Relaxed point defects in Li2Ta4O11 (R-3c)

Each is one defect in a periodic cell, named by the atoms that it adds and removes. Nearby atoms may have rearranged, and its site needn't be the most stable one. Unless it was free, the lattice is the bulk crystal's, which may come from another functional.

O in place of one Ta atom (Li12O67Ta23, charge -5), loosely relaxed in r2SCAN:
102
Lattice="-9.3284 -5.3858 0 -9.3284 5.3858 0 -3.1095 -1.7953 -12.1929" pbc="T T T"
Ta -9.331 -1.764 -12.148
Li -19.052 -2.659 -11.913
Li -13.211 -4.409 -11.826
Li -14.417 1.619 -11.795
O -11.27 1.18 -11.215
O -11.654 -5.272 -11.132
O -14.509 -3.018 -11.094
O -17.176 -2.014 -11.125
O -5.17 -2.018 -11.1
O -14.957 -0.225 -11.096
O -11.487 2.65 -11.126
O -8.399 -3.054 -10.992
O -10.911 -1.917 -10.98
O -8.686 -0.338 -10.997
O -9.357 1.791 -9.541
O -6.299 -3.558 -9.384
O -12.417 -3.494 -9.4
Ta -11.598 -5.364 -9.315
O -13.944 -5.3 -9.305
Ta -5.116 -1.895 -9.276
O -13.286 1.387 -9.286
Ta -11.364 1.924 -9.287
O -16.314 -3.951 -9.164
Ta -17.56 -1.976 -9.188
O -19.405 -1.297 -9.231
O -17.113 -0.017 -9.156
Ta -14.774 0.05 -9.165
Ta -8.279 -3.484 -9.12
Ta -14.368 -3.35 -9.121
Ta -11.323 -1.86 -9.092
O -13.263 -1.296 -9.107
Ta -8.391 0.049 -9.108
O -10.099 -4.083 -9.03
O -6.902 -1.152 -8.986
O -3.131 -1.76 -8.889
O -11.023 0.016 -8.867
O -15.572 -1.758 -8.808
O -9.309 -1.755 -8.761
O -17.594 -2.308 -7.26
O -10.95 2.189 -7.307
O -11.953 -5.137 -7.245
O -14.086 -3.276 -7.211
O -7.869 -3.256 -7.198
O -5.147 -2.361 -7.241
O -11.318 -2.34 -7.166
O -15.02 0.228 -7.213
O -8.774 0.307 -7.217
Li -3.193 -1.753 -6.917
Li -15.512 -1.784 -6.811
Li -9.296 -1.72 -6.8
Ta -12.332 -3.66 -6.09
Ta -6.229 -3.571 -6.101
Ta -9.422 1.916 -6.109
Li -12.474 -0.007 -5.434
Li -6.232 -0.004 -5.413
Li -9.289 -5.332 -5.272
O -12.994 -2.016 -5.027
O -6.76 -1.986 -4.991
O -4.193 0.536 -4.981
O -16.663 0.626 -4.96
O -10.435 0.578 -5.038
O -13.898 1.503 -5.025
O -7.713 1.523 -5.012
O -9.822 3.408 -4.974
O -10.828 -3.964 -4.94
O -12.44 0.022 -3.459
O -6.218 0.002 -3.417
O -14.887 -0.608 -3.257
O -9.317 -5.36 -3.227
O -10.751 -1.806 -3.208
O -11.673 2.406 -3.244
Ta -13.382 -1.766 -3.138
O -4.628 -1.71 -3.071
O -8.521 -0.472 -3.13
Ta -10.43 0.085 -3.112
Ta -7.397 1.614 -3.098
Ta -13.47 1.77 -3.109
O -5.48 2.209 -3.077
Ta -7.019 -1.818 -3.036
Ta -4.246 0.254 -3.043
Ta -10.454 -3.725 -2.858
O -8.49 -3.142 -2.875
O -2.324 -0.349 -2.87
Ta -16.647 0.163 -2.919
O -15.451 1.811 -2.851
Ta -10.164 3.619 -2.868
O -7.849 3.56 -2.923
O -12.475 -3.511 -2.796
O -9.358 1.741 -2.789
O -13.049 -1.411 -1.245
O -10.83 0.221 -1.224
O -7.288 1.194 -1.169
O -13.347 1.304 -1.249
O -6.788 -1.546 -1.116
O -16.54 0.273 -1.1
O -4.603 0.29 -1.109
O -10.168 3.466 -1.06
O -10.581 -3.718 -1.047
Li -8.99 2.023 -0.5
Li -7.31 -3.379 -0.33
Li -2.765 0.735 -0.329
Ta -12.442 0.008 -0.063

O in place of one Ta atom (Li12O67Ta23, charge -7), loosely relaxed in r2SCAN:
102
Lattice="-9.3284 -5.3858 0 -9.3284 5.3858 0 -3.1095 -1.7953 -12.1929" pbc="T T T"
Ta -9.315 -1.775 -12.114
Li -13.25 -4.605 -11.761
Li -19.213 -2.405 -11.783
Li -14.286 1.648 -11.76
O -11.498 -4.973 -11.188
O -17.176 -2.097 -11.156
O -11.034 1.607 -11.15
O -14.477 -3.046 -11.14
O -5.531 -2.055 -11.141
O -14.997 -0.252 -11.139
O -8.546 -3.159 -10.997
O -10.916 -1.773 -10.972
O -8.532 -0.415 -10.981
O -12.45 3.573 -10.484
Ta -11.706 -5.526 -9.441
O -13.835 -5.302 -9.435
O -6.4 -3.567 -9.372
Ta -4.947 -1.98 -9.378
O -19.457 -1.531 -9.427
O -13.388 1.424 -9.42
O -9.29 1.647 -9.357
Ta -11.393 2.096 -9.406
O -12.326 -3.482 -9.331
O -16.245 -3.939 -9.199
Ta -14.264 -3.321 -9.168
Ta -17.507 -2.154 -9.21
O -13.335 -1.331 -9.176
O -17.083 -0.131 -9.205
Ta -14.882 0.072 -9.199
Ta -8.401 -3.637 -9.11
Ta -11.376 -1.706 -9.1
Ta -8.225 -0.053 -9.078
O -10.063 -4.391 -8.994
O -6.711 -1.078 -8.901
O -11.244 0.12 -8.861
O -15.55 -1.799 -8.84
O -9.319 -1.789 -8.794
O -3.15 -1.801 -8.264
O -11.772 -5.053 -7.257
O -5.367 -2.483 -7.323
O -10.78 2.108 -7.302
O -8.011 -3.402 -7.171
O -14.064 -3.315 -7.227
O -17.531 -2.304 -7.239
O -11.323 -2.232 -7.161
O -15.045 0.158 -7.221
O -8.65 0.2 -7.157
Li -15.547 -1.81 -6.847
Li -9.305 -1.791 -6.821
Li -11.643 3.789 -6.64
Ta -6.264 -3.594 -6.154
Ta -12.303 -3.649 -6.148
Ta -9.36 1.844 -6.132
Li -12.443 -0.068 -5.474
Li -6.352 -0.026 -5.479
Li -9.252 -5.272 -5.282
O -10.413 0.535 -5.054
O -12.999 -2.014 -5.038
O -6.825 -2.018 -5.017
O -4.145 0.526 -5.015
O -13.953 1.465 -5.031
O -7.637 1.533 -5.016
O -9.894 3.403 -5.023
O -10.813 -3.935 -4.932
O -16.699 0.558 -4.917
O -12.445 0.004 -3.502
O -6.218 -0.017 -3.469
O -9.338 -5.377 -3.229
O -10.768 -1.806 -3.184
O -14.868 -0.592 -3.191
O -11.685 2.342 -3.21
Ta -13.372 -1.791 -3.146
Ta -7.04 -1.82 -3.063
O -4.637 -1.75 -3.128
O -8.525 -0.466 -3.133
Ta -10.447 0.098 -3.113
Ta -4.247 0.215 -3.093
Ta -7.385 1.597 -3.089
Ta -13.511 1.714 -3.126
O -5.482 2.209 -3.113
Ta -10.462 -3.73 -2.862
O -8.521 -3.131 -2.878
O -2.348 -0.408 -2.918
Ta -16.662 0.14 -2.922
O -9.352 1.739 -2.867
O -7.841 3.547 -2.925
Ta -10.18 3.593 -2.895
O -12.483 -3.547 -2.825
O -15.486 1.807 -2.838
O -13.009 -1.456 -1.271
O -10.863 0.233 -1.256
O -13.396 1.243 -1.272
O -6.784 -1.496 -1.169
O -4.639 0.266 -1.167
O -7.253 1.234 -1.167
O -10.629 -3.78 -1.055
O -16.634 0.303 -1.092
O -10.102 3.469 -1.085
Li -7.314 -3.282 -0.42
Li -2.899 0.738 -0.351
Li -8.557 2.507 -0.381
Ta -12.44 -0.019 -0.075

O in place of one Ta atom (Li12O67Ta23, charge -4, atomic moments summing to 0.8 μB), loosely relaxed in r2SCAN:
102
Lattice="-9.3284 -5.3858 0 -9.3284 5.3858 0 -3.1095 -1.7953 -12.1929" pbc="T T T"
Li -18.74 -2.491 -12.077
Ta -9.338 -1.782 -12.134
Li -14.517 1.583 -11.842
Li -13.319 -4.522 -11.721
O -11.481 1.149 -11.186
O -11.424 2.488 -11.215
O -11.684 -5.301 -11.123
O -14.483 -3.001 -11.089
O -5.128 -2.054 -11.113
O -17.135 -1.99 -11.14
O -14.916 -0.215 -11.089
O -8.407 -3.054 -10.986
O -10.929 -1.908 -10.964
O -8.733 -0.322 -11.007
O -9.38 1.781 -9.602
O -6.3 -3.565 -9.39
O -12.415 -3.49 -9.377
Ta -11.606 -5.359 -9.311
O -13.954 -5.295 -9.344
Ta -5.125 -1.903 -9.289
O -19.446 -1.376 -9.255
O -16.34 -3.926 -9.196
Ta -17.543 -1.988 -9.211
O -17.139 -0.036 -9.164
O -13.256 1.406 -9.238
Ta -8.285 -3.508 -9.111
Ta -14.372 -3.35 -9.112
Ta -11.328 -1.849 -9.077
O -13.244 -1.275 -9.087
Ta -8.4 0.04 -9.119
Ta -14.741 0.062 -9.149
Ta -11.317 1.964 -9.116
O -10.097 -4.12 -9.026
O -6.903 -1.139 -9.028
O -3.141 -1.755 -8.9
O -9.313 -1.764 -8.762
O -15.561 -1.748 -8.811
O -11.003 0.038 -8.819
O -17.608 -2.312 -7.284
O -10.957 2.209 -7.257
O -11.976 -5.144 -7.237
O -14.097 -3.283 -7.212
O -7.866 -3.258 -7.206
O -11.314 -2.348 -7.159
O -5.16 -2.341 -7.249
O -15.016 0.238 -7.213
O -8.756 0.331 -7.234
Li -3.252 -1.685 -6.877
Li -15.466 -1.758 -6.801
Li -9.297 -1.717 -6.792
Ta -12.328 -3.662 -6.078
Ta -6.225 -3.553 -6.095
Ta -9.324 1.921 -6.052
Li -12.481 0.005 -5.45
Li -6.185 0.004 -5.401
Li -9.289 -5.326 -5.271
O -10.404 0.572 -5.055
O -13.005 -2.015 -5.024
O -6.759 -1.974 -4.995
O -4.195 0.541 -4.964
O -16.658 0.638 -4.959
O -13.897 1.517 -5.029
O -7.683 1.544 -4.998
O -9.787 3.417 -4.972
O -10.833 -3.969 -4.933
O -12.425 0.036 -3.468
O -6.218 0.02 -3.399
O -11.668 2.425 -3.281
O -9.314 -5.357 -3.224
O -10.767 -1.801 -3.19
O -14.868 -0.592 -3.226
O -8.526 -0.48 -3.152
Ta -13.358 -1.753 -3.134
O -4.628 -1.699 -3.065
Ta -10.418 0.084 -3.146
Ta -13.462 1.783 -3.111
Ta -7.014 -1.807 -3.041
Ta -4.245 0.264 -3.024
Ta -7.374 1.639 -3.044
O -5.47 2.228 -3.024
O -8.484 -3.139 -2.855
Ta -16.64 0.179 -2.93
O -15.444 1.824 -2.856
Ta -10.162 3.626 -2.859
O -7.837 3.573 -2.911
Ta -10.449 -3.724 -2.847
O -12.471 -3.505 -2.783
O -2.323 -0.339 -2.824
O -9.352 1.746 -2.804
O -13.306 1.325 -1.251
O -13.016 -1.383 -1.238
O -10.767 0.268 -1.221
O -7.328 1.193 -1.151
O -6.814 -1.533 -1.118
O -16.561 0.303 -1.106
O -4.613 0.287 -1.09
O -10.193 3.424 -1.057
O -10.566 -3.737 -1.037
Li -9.264 1.692 -0.673
Li -7.489 -3.334 -0.418
Li -2.724 0.63 -0.388
Ta -12.379 0.027 -0.07

O in place of one Ta atom (Li12O67Ta23, charge -6, atomic moments summing to 0.9 μB), loosely relaxed in r2SCAN:
102
Lattice="-9.3284 -5.3858 0 -9.3284 5.3858 0 -3.1095 -1.7953 -12.1929" pbc="T T T"
Ta -9.32 -1.775 -12.127
Li -19.06 -2.532 -11.871
Li -14.449 1.584 -11.864
Li -13.213 -4.433 -11.844
O -11.502 -4.99 -11.211
O -5.515 -2.085 -11.163
O -11.031 1.629 -11.172
O -14.477 -3.04 -11.127
O -17.177 -2.105 -11.143
O -15.007 -0.253 -11.125
O -8.511 -3.13 -10.99
O -10.922 -1.82 -10.974
O -8.587 -0.39 -10.979
O -12.459 3.573 -10.37
Ta -11.675 -5.446 -9.448
O -13.844 -5.322 -9.416
O -6.388 -3.582 -9.375
O -12.35 -3.49 -9.351
Ta -5.034 -1.99 -9.379
O -19.477 -1.51 -9.4
O -13.363 1.418 -9.398
O -9.291 1.669 -9.369
Ta -11.345 2.02 -9.407
O -16.254 -3.953 -9.18
Ta -14.297 -3.339 -9.156
Ta -17.516 -2.116 -9.196
O -13.322 -1.331 -9.156
O -17.105 -0.119 -9.192
Ta -14.852 0.06 -9.192
Ta -8.377 -3.611 -9.111
Ta -11.37 -1.745 -9.107
Ta -8.264 -0.042 -9.087
O -10.074 -4.33 -9.009
O -6.76 -1.107 -8.936
O -11.196 0.095 -8.886
O -15.555 -1.796 -8.832
O -9.325 -1.787 -8.79
O -3.151 -1.806 -8.394
O -11.786 -5.086 -7.258
O -5.343 -2.462 -7.326
O -10.808 2.117 -7.302
O -7.991 -3.376 -7.179
O -14.059 -3.324 -7.229
O -17.546 -2.309 -7.24
O -11.323 -2.269 -7.176
O -15.045 0.171 -7.222
O -8.684 0.21 -7.173
Li -15.553 -1.806 -6.831
Li -9.309 -1.791 -6.813
Li -11.564 3.81 -6.647
Ta -12.302 -3.661 -6.135
Ta -6.255 -3.589 -6.144
Ta -9.372 1.838 -6.121
Li -12.447 -0.066 -5.46
Li -6.315 -0.012 -5.461
Li -9.244 -5.259 -5.268
O -12.988 -2.023 -5.037
O -6.811 -2.015 -5.01
O -10.419 0.533 -5.048
O -4.148 0.525 -5.007
O -13.952 1.477 -5.024
O -7.655 1.523 -5.016
O -9.915 3.402 -5.032
O -10.813 -3.94 -4.93
O -16.687 0.577 -4.921
O -12.446 0.005 -3.492
O -6.219 -0.012 -3.455
O -9.335 -5.378 -3.237
O -10.769 -1.811 -3.18
O -14.867 -0.59 -3.197
O -11.691 2.354 -3.198
Ta -13.372 -1.791 -3.146
Ta -7.037 -1.819 -3.06
O -4.643 -1.745 -3.114
O -8.526 -0.47 -3.123
Ta -10.444 0.09 -3.105
Ta -4.249 0.22 -3.081
Ta -7.39 1.601 -3.087
Ta -13.51 1.719 -3.116
O -5.482 2.21 -3.115
Ta -10.459 -3.733 -2.852
O -8.514 -3.138 -2.874
O -2.345 -0.396 -2.901
Ta -16.661 0.141 -2.917
O -9.359 1.739 -2.858
O -7.845 3.547 -2.937
Ta -10.18 3.596 -2.892
O -12.481 -3.544 -2.805
O -15.485 1.806 -2.812
O -13.024 -1.453 -1.262
O -13.389 1.252 -1.257
O -6.787 -1.5 -1.156
O -10.862 0.221 -1.245
O -4.635 0.272 -1.153
O -7.262 1.242 -1.16
O -16.629 0.264 -1.083
O -10.115 3.482 -1.078
O -10.599 -3.764 -1.04
Li -7.268 -3.311 -0.436
Li -2.868 0.752 -0.372
Li -8.588 2.495 -0.387
Ta -12.445 -0.024 -0.075
